Relaxed crystal structures

Ta2NbB4 (Immm), relaxed in PBE:
{"group": "Immm", "cell": {"a": 3.31, "b": 14.072, "c": 3.143}, "sites": [["Nb", "2c", 0.5, 0.5, 0], ["Ta", "4g", 0, 0.1851, 0], ["B", "4g", 0, 0.3663, 0], ["B", "4h", 0, 0.4358, 0.5]]}

Ta3ReB4 (Pmm2), relaxed in PBE:
{"group": "Pmm2", "cell": {"a": 3.282, "b": 3.126, "c": 8.585}, "sites": [["Re", "1a", 0, 0, 0.145], ["Ta", "1c", 0.5, 0, 0.6431], ["Ta", "1b", 0, 0.5, 0.8587], ["Ta", "1d", 0.5, 0.5, 0.3496], ["B", "1a", 0, 0, 0.4363], ["B", "1c", 0.5, 0, 0.9423], ["B", "1b", 0, 0.5, 0.5562], ["B", "1d", 0.5, 0.5, 0.0616]]}
